Relaxed surfaces of Fe3Co (Fm-3m)

Miller indices refer to the conventional cell with roughly a = 5.7 Å. A slab's termination, or an adsorbate's site, needn't be the most stable one. Unless it was free, the lattice is the bulk crystal's, which may come from another functional.

A (110) slab with Fe8 beyond the crystal's formula (Co10Fe38, net moment 122 μB), relaxed in r2SCAN:
48
Lattice="4.0139 0 0 0 11.353 0 0 0 24.1747" pbc="T T F"
Fe 0 -0.001 6.98
Fe 0 5.678 6.984
Fe 2.007 1.378 7.102
Fe 0 2.84 7.053
Fe 2.007 4.301 7.103
Fe 2.007 7.151 7.095
Fe 2.007 9.876 7.095
Co 0 8.513 7.188
Fe 2.007 2.84 9.047
Fe 0 1.399 9.067
Fe 0 4.28 9.07
Co 2.007 5.686 9.07
Fe 0 7.082 9.083
Fe 2.007 8.513 9.092
Fe 0 9.945 9.08
Co 2.007 11.343 9.066
Fe 0 0.002 11.081
Fe 2.007 1.422 11.082
Co 0 2.841 11.07
Fe 2.007 4.258 11.088
Fe 0 5.675 11.091
Fe 2.007 7.093 11.102
Co 0 8.512 11.091
Fe 2.007 9.933 11.095
Co 2.007 0.003 13.084
Fe 0 1.421 13.073
Fe 2.007 2.84 13.083
Fe 0 4.257 13.087
Co 2.007 5.674 13.105
Fe 0 7.093 13.093
Fe 2.007 8.513 13.094
Fe 0 9.935 13.079
Fe 0 0.002 15.082
Fe 2.007 1.433 15.091
Co 0 2.828 15.105
Fe 2.007 4.235 15.105
Fe 0 5.675 15.128
Fe 2.007 7.116 15.108
Co 0 8.525 15.108
Fe 2.007 9.923 15.094
Co 2.007 0.002 16.987
Fe 0 1.364 17.08
Fe 0 4.214 17.072
Fe 2.007 5.675 17.122
Fe 0 7.137 17.072
Fe 0 9.992 17.08
Fe 2.007 2.837 17.191
Fe 2.007 8.516 17.195

A (110) slab with Fe8 beyond the crystal's formula (Co4Fe20, net moment 61.7 μB), relaxed in r2SCAN:
24
Lattice="4.0139 0 0 0 5.6765 0 0 0 24.1747" pbc="T T F"
Fe 0 0 7.023
Fe 2.007 1.409 7.103
Fe 0 2.838 7.065
Fe 2.007 4.267 7.103
Co 2.007 0 9.078
Fe 0 1.406 9.082
Fe 2.007 2.838 9.06
Fe 0 4.271 9.082
Fe 0 0 11.085
Fe 2.007 1.42 11.093
Co 0 2.838 11.081
Fe 2.007 4.256 11.093
Co 2.007 0 13.093
Fe 0 1.418 13.082
Fe 2.007 2.838 13.09
Fe 0 4.258 13.082
Fe 0 0 15.115
Fe 2.007 1.432 15.093
Co 0 2.838 15.096
Fe 2.007 4.244 15.093
Fe 2.007 0 17.11
Fe 0 1.429 17.072
Fe 0 4.248 17.072
Fe 2.007 2.838 17.152

A (110) slab with Co3Fe beyond the crystal's formula (Co8Fe16, net moment 58.2 μB), relaxed in r2SCAN:
24
Lattice="4.0139 0 0 0 5.6765 0 0 0 24.1747" pbc="T T F"
Co 0 0 7.115
Fe 2.007 1.421 7.089
Co 0 2.838 7.141
Fe 2.007 4.256 7.089
Co 2.007 0 9.076
Fe 0 1.408 9.059
Fe 2.007 2.838 9.067
Fe 0 4.269 9.059
Fe 0 0 11.087
Fe 2.007 1.419 11.086
Co 0 2.838 11.086
Fe 2.007 4.258 11.086
Co 2.007 0 13.089
Fe 0 1.419 13.088
Fe 2.007 2.838 13.088
Fe 0 4.257 13.088
Fe 0 0 15.108
Fe 2.007 1.431 15.115
Co 0 2.838 15.099
Fe 2.007 4.246 15.115
Co 2.007 0 17.033
Fe 0 1.417 17.085
Co 2.007 2.838 17.06
Fe 0 4.259 17.085

A (110) slab with Co8 beyond the crystal's formula (Co18Fe30, net moment 115 μB), relaxed in r2SCAN:
48
Lattice="5.6765 0 0 0 8.0278 0 0 0 24.1747" pbc="T T F"
Fe 1.413 2.007 7.088
Fe 4.252 2.007 7.094
Co 2.852 4.029 7.141
Co 5.656 4.03 7.124
Fe 1.409 6.021 7.074
Co 2.851 8.013 7.14
Co 5.656 8.012 7.123
Co 4.247 6.021 7.154
Fe 1.409 0 9.054
Fe 4.27 0.005 9.069
Co 0 2.007 9.074
Fe 2.839 2.007 9.062
Fe 1.409 4.014 9.054
Fe 4.27 4.009 9.07
Co 0.006 6.021 9.076
Fe 2.84 6.021 9.051
Fe 0 0 11.085
Fe 1.42 2.008 11.083
Fe 4.257 2.007 11.088
Fe 0.001 4.014 11.086
Co 2.837 4.015 11.084
Fe 1.418 6.02 11.09
Fe 4.256 6.021 11.089
Co 2.838 8.026 11.082
Fe 1.42 0.001 13.085
Fe 4.258 0 13.085
Co 0.001 2.005 13.091
Fe 2.838 2.007 13.089
Fe 1.418 4.013 13.091
Fe 4.258 4.014 13.087
Co 0.001 6.022 13.092
Fe 2.838 6.021 13.09
Co 2.832 0 15.099
Fe 5.675 0 15.123
Fe 1.429 2.007 15.121
Fe 4.244 2.012 15.105
Fe 0 4.014 15.113
Co 2.838 4.014 15.101
Fe 1.429 6.021 15.121
Fe 4.244 6.016 15.106
Co 4.268 0 17.021
Co 5.663 1.992 17.034
Co 5.664 6.036 17.035
Fe 1.429 0 17.101
Co 2.859 1.991 17.051
Fe 1.426 4.014 17.086
Fe 4.263 4.014 17.08
Co 2.859 6.037 17.051

A (110) slab with CoFe beyond the crystal's formula (Co12Fe34, net moment 115.4 μB), relaxed in r2SCAN:
46
Lattice="6.9523 0 0 2.3174 6.5546 0 0 0 24.1747" pbc="T T F"
Fe 0 0 7.035
Fe 4.588 0.875 7.12
Fe 6.916 2.521 7.12
Fe 2.354 4.033 7.12
Fe 4.682 5.679 7.12
Co 2.213 1.565 7.188
Co 7.056 4.99 7.188
Fe 3.518 2.488 9.005
Fe 5.751 4.066 9.005
Fe 3.476 0 9.068
Fe 1.148 0.812 9.1
Co 5.797 1.631 9.083
Fe 1.159 3.277 9.068
Co 3.473 4.923 9.083
Fe 8.121 5.742 9.1
Fe 0 0 11.102
Fe 4.628 0.818 11.093
Co 2.324 1.643 11.079
Fe 6.95 2.46 11.09
Fe 4.635 3.277 11.062
Fe 2.319 4.095 11.09
Co 6.946 4.912 11.079
Fe 4.642 5.737 11.093
Fe 3.476 0 13.113
Fe 1.161 0.817 13.085
Co 5.787 1.634 13.095
Fe 3.483 2.46 13.082
Fe 1.159 3.277 13.073
Fe 5.787 4.095 13.082
Co 3.482 4.92 13.095
Fe 8.109 5.737 13.085
Fe 0 0 15.106
Co 2.314 1.646 15.092
Fe 6.963 2.465 15.075
Fe 4.635 3.277 15.107
Fe 2.307 4.09 15.075
Co 6.956 4.909 15.092
Fe 4.592 0.789 15.169
Fe 4.677 5.765 15.169
Co 5.897 1.712 16.987
Co 3.372 4.842 16.987
Fe 1.195 0.756 17.054
Fe 3.523 2.402 17.055
Fe 1.159 3.277 17.139
Fe 5.747 4.153 17.055
Fe 8.074 5.798 17.054
